Relaxed surfaces of Hf2ZrN4 (Pnma)

Miller indices refer to the conventional cell with roughly a = 9.7 Å, b = 3.2 Å, c = 10.7 Å. A slab's termination, or an adsorbate's site, needn't be the most stable one. Unless it was free, the lattice is the bulk crystal's, which may come from another functional.

A (201) slab (24 Hf, 48 N and 12 Zr atoms), relaxed in r2SCAN+rVV10:
84
Lattice="3.2379 0 0 0 23.5586 0 0 0 30.5337" pbc="T T F"
N 2.428 5.936 8.07
Hf 0.809 4.857 8.735
N 2.428 15.326 9.31
Hf 2.428 7.476 9.503
N 0.809 9.041 9.589
N 0.809 18.492 9.663
Hf 2.428 10.751 9.821
N 0.809 12.053 9.799
N 0.809 21.547 9.815
N 2.428 3.496 9.92
Zr 0.809 14.344 10.023
Hf 2.428 17.28 10.2
Zr 2.428 20.29 10.224
N 0.809 6.114 10.268
Hf 0.809 2.559 11.059
Zr 0.809 22.795 11.418
N 2.428 1.041 11.709
Zr 2.428 5.413 11.743
N 2.428 13.508 11.712
N 0.809 16.201 11.675
N 2.428 7.631 11.765
N 2.428 10.566 11.884
N 2.428 18.844 11.956
N 2.428 21.618 11.959
Hf 0.809 8.863 12.063
Hf 0.809 12.229 12.221
N 0.809 4.105 12.308
Hf 2.428 15.239 12.904
Hf 0.809 18.189 12.993
N 2.428 5.62 13.861
Hf 2.428 0.937 13.995
Hf 2.428 21.228 13.955
N 0.809 8.741 14.132
N 0.809 14.496 14.067
N 0.809 22.83 14.111
N 0.809 11.629 14.191
N 0.809 2.19 14.323
Zr 0.809 4.407 14.448
N 2.428 17.033 14.36
N 0.809 19.799 14.415
Zr 2.428 10.415 14.813
Hf 2.428 7.401 14.917
Hf 0.809 16.158 15.617
Zr 0.809 13.144 15.72
N 2.428 3.76 16.119
Zr 2.428 19.152 16.086
N 0.809 6.526 16.173
N 2.428 21.368 16.211
N 2.428 11.93 16.342
N 2.428 0.728 16.423
N 2.428 14.817 16.402
N 2.428 9.063 16.466
Hf 0.809 22.622 16.539
Hf 0.809 2.33 16.579
N 0.809 17.939 16.673
Hf 2.428 5.37 17.54
Hf 0.809 8.32 17.63
N 2.428 19.454 18.226
Hf 2.428 11.33 18.313
Hf 2.428 14.696 18.471
N 0.809 1.94 18.575
N 0.809 4.715 18.578
N 0.809 12.992 18.649
N 0.809 10.051 18.822
N 0.809 15.928 18.768
Zr 0.809 18.146 18.791
N 0.809 22.518 18.824
N 2.428 7.357 18.859
Zr 2.428 0.763 19.116
Hf 2.428 21 19.475
Zr 0.809 3.269 20.309
Hf 0.809 6.279 20.334
N 2.428 17.445 20.265
Zr 2.428 9.215 20.511
N 0.809 20.063 20.614
N 2.428 2.011 20.718
N 2.428 11.506 20.735
Hf 0.809 12.808 20.713
N 2.428 5.067 20.871
N 2.428 14.518 20.945
Hf 0.809 16.082 21.031
N 0.809 8.232 21.224
Hf 2.428 18.701 21.798
N 0.809 17.623 22.463

A (100) slab (16 Hf, 32 N and 8 Zr atoms), relaxed in r2SCAN+rVV10:
56
Lattice="3.2379 0 0 0 10.7121 0 0 0 35.0575" pbc="T T F"
N 2.428 2.451 7.703
Hf 0.809 3.462 8.235
N 0.809 5.544 8.474
N 0.809 10.573 9.09
Hf 2.428 1.061 9.322
Zr 2.428 6.427 9.314
N 0.809 2.635 10.136
N 2.428 8.142 10.378
Hf 0.809 9.372 10.748
N 2.428 5.509 11.145
Zr 0.809 4.246 11.502
N 2.428 0.212 11.571
Hf 0.809 1.431 12.357
N 2.428 2.98 12.596
Hf 2.428 7.003 12.72
N 0.809 8.441 12.774
N 0.809 5.504 13.614
Zr 2.428 9.704 14.036
N 0.809 0.357 14.073
Hf 2.428 4.027 14.443
N 2.428 7.722 14.92
N 0.809 2.988 15.235
Hf 0.809 6.699 15.71
N 2.428 10.397 16.095
Zr 0.809 1.01 16.153
N 2.428 5.18 16.456
Hf 0.809 3.8 17.307
N 2.428 2.325 17.486
N 0.809 7.681 17.571
Hf 2.428 9.156 17.751
N 0.809 10.536 18.601
Zr 2.428 6.366 18.904
N 0.809 5.041 18.962
Hf 2.428 1.343 19.347
N 2.428 8.344 19.822
N 0.809 2.366 20.137
Hf 0.809 9.383 20.615
Zr 0.809 4.348 21.022
N 2.428 5.713 20.984
N 2.428 0.148 21.443
Hf 0.809 1.647 22.337
N 2.428 3.084 22.283
N 0.809 8.336 22.461
Hf 2.428 6.787 22.701
N 0.809 5.568 23.486
Zr 2.428 9.602 23.556
N 0.809 0.153 23.912
Hf 2.428 4.016 24.309
N 0.809 2.786 24.679
N 2.428 7.991 24.921
Zr 0.809 1.07 25.743
Hf 0.809 6.417 25.735
N 2.428 5.217 25.968
N 2.428 0.188 26.583
Hf 2.428 8.818 26.823
N 0.809 7.807 27.354

A (101) slab (16 Hf, 32 N and 8 Zr atoms), relaxed in r2SCAN+rVV10:
56
Lattice="3.2379 0 0 0 14.5177 0 0 0 30.0801" pbc="T T F"
N 2.428 11.597 7.627
Hf 0.809 10.512 8.398
Hf 2.428 13.492 8.397
N 2.428 8.898 8.796
N 2.428 1.071 8.901
N 2.428 5.995 9.188
Hf 0.809 7.382 9.234
N 0.809 13.304 9.537
Zr 2.428 4.138 10.047
Hf 0.809 1.009 10.199
N 0.809 10.76 10.443
N 0.809 3.078 10.719
N 0.809 7.83 11.226
Zr 2.428 9.762 11.278
Zr 0.809 12.698 11.611
N 2.428 14.438 11.588
N 2.428 4.861 11.984
Hf 2.428 6.914 12.38
N 2.428 11.609 12.428
Zr 0.809 3.885 12.901
N 2.428 8.904 13.338
N 0.809 1.839 13.469
Hf 2.428 0.516 13.551
N 0.809 6.438 13.901
N 0.809 13.437 14.117
Hf 2.428 11.902 14.451
Hf 0.809 8.713 14.634
N 2.428 3.83 14.717
Hf 2.428 5.805 15.446
N 0.809 10.688 15.363
Hf 0.809 2.615 15.629
N 2.428 1.081 15.963
N 2.428 8.08 16.179
Hf 0.809 14.001 16.529
N 2.428 12.679 16.611
N 0.809 5.614 16.742
Zr 2.428 10.633 17.179
N 0.809 2.909 17.653
Hf 0.809 7.604 17.7
N 0.809 9.656 18.096
N 0.809 0.079 18.492
Zr 2.428 1.82 18.469
Zr 0.809 4.755 18.802
N 2.428 6.688 18.854
N 2.428 11.44 19.361
N 2.428 3.758 19.638
Hf 2.428 13.509 19.881
Zr 0.809 10.379 20.033
N 2.428 1.214 20.543
Hf 2.428 7.135 20.847
N 0.809 8.523 20.892
N 0.809 13.447 21.179
N 0.809 5.62 21.284
Hf 0.809 1.025 21.684
Hf 2.428 4.005 21.683
N 0.809 2.921 22.453

A (301) slab (32 Hf, 64 N and 16 Zr atoms), relaxed in r2SCAN+rVV10 with the first 57 atoms held:
112
Lattice="3.2379 0 0 0 33.5969 0 0 0 29.9568" pbc="T T F"
N 2.428 21.905 11.798
Zr 0.809 4.475 12.031
Hf 2.428 15.32 12.031
N 0.809 8.769 12.275
N 2.428 24.828 12.309
Hf 0.809 18.277 12.554
Zr 2.428 29.122 12.554
Hf 2.428 7.396 12.839
N 0.809 11.692 12.787
N 2.428 31.284 12.893
N 0.809 27.865 12.978
Zr 2.428 10.411 13.137
N 0.809 14.544 13.084
Hf 0.809 32.516 13.334
N 2.428 0.58 13.57
N 2.428 3.593 13.662
N 2.428 17.03 13.676
Hf 2.428 21.212 13.748
Hf 0.809 2.139 13.961
N 0.809 6.32 14.033
N 0.809 19.758 14.047
N 0.809 22.771 14.139
Hf 2.428 24.432 14.375
N 2.428 8.807 14.625
Zr 0.809 12.939 14.572
N 2.428 29.083 14.731
N 0.809 25.663 14.816
N 2.428 11.659 14.922
Hf 0.809 15.954 14.87
Hf 2.428 5.074 15.156
Zr 0.809 27.825 15.155
N 2.428 14.581 15.434
N 0.809 32.12 15.4
Hf 0.809 8.031 15.678
Zr 2.428 18.876 15.678
N 0.809 1.445 15.912
N 2.428 21.038 16.018
Hf 2.428 30.747 15.963
N 0.809 17.618 16.102
N 0.809 4.297 16.208
Zr 2.428 0.165 16.261
Hf 0.809 22.269 16.458
N 2.428 23.93 16.694
N 2.428 6.784 16.8
N 2.428 26.943 16.786
Hf 2.428 10.965 16.873
Hf 0.809 25.49 17.085
N 0.809 9.512 17.171
N 0.809 29.671 17.157
N 0.809 12.525 17.263
Hf 2.428 14.185 17.499
Zr 0.809 2.693 17.696
N 2.428 32.157 17.749
N 0.809 15.417 17.94
N 2.428 18.837 17.855
N 2.428 1.412 18.046
Hf 0.809 5.708 17.995
Hf 2.428 8.082 7.715
N 0.809 6.811 7.819
N 0.809 9.804 7.961
Hf 2.428 11.35 8.349
N 0.809 12.693 8.548
N 2.428 15.989 8.461
Zr 0.809 14.926 9.043
N 2.428 30.036 8.999
N 0.809 19.066 9.247
Zr 2.428 5.662 9.481
Hf 0.809 28.894 9.534
Hf 2.428 17.768 9.649
N 0.809 22.078 9.72
N 2.428 7.973 9.81
N 0.809 4.509 9.89
Zr 2.428 20.74 9.972
Hf 0.809 9.183 10.241
N 2.428 10.886 10.394
N 2.428 13.83 10.609
N 2.428 27.399 10.615
Hf 2.428 31.416 10.615
Hf 0.809 12.496 10.871
N 0.809 16.494 10.916
N 0.809 32.945 10.957
N 0.809 29.992 11.177
Hf 2.428 0.995 11.445
Zr 0.809 23.094 11.47
N 2.428 5.743 11.639
N 2.428 19.105 11.577
N 0.809 2.207 11.675
Hf 0.809 26.373 11.684
Zr 0.809 17.531 18.236
Hf 2.428 28.37 18.271
N 2.428 4.429 18.469
Zr 2.428 8.487 18.672
Hf 0.809 31.218 18.666
N 0.809 21.847 18.803
N 0.809 24.803 18.996
N 2.428 10.802 19.22
N 0.809 7.459 19.266
Hf 2.428 20.247 19.262
Zr 2.428 23.529 19.302
N 0.809 27.568 19.288
Hf 0.809 12.061 19.388
N 2.428 16.656 19.656
N 2.428 13.689 19.853
N 2.428 30.078 19.856
Hf 0.809 15.246 20.209
N 0.809 19.211 20.294
Zr 0.809 25.806 20.873
Hf 0.809 28.785 20.975
N 2.428 24.538 21.112
Hf 2.428 17.721 21.321
N 2.428 27.613 21.583
N 0.809 16.569 21.845
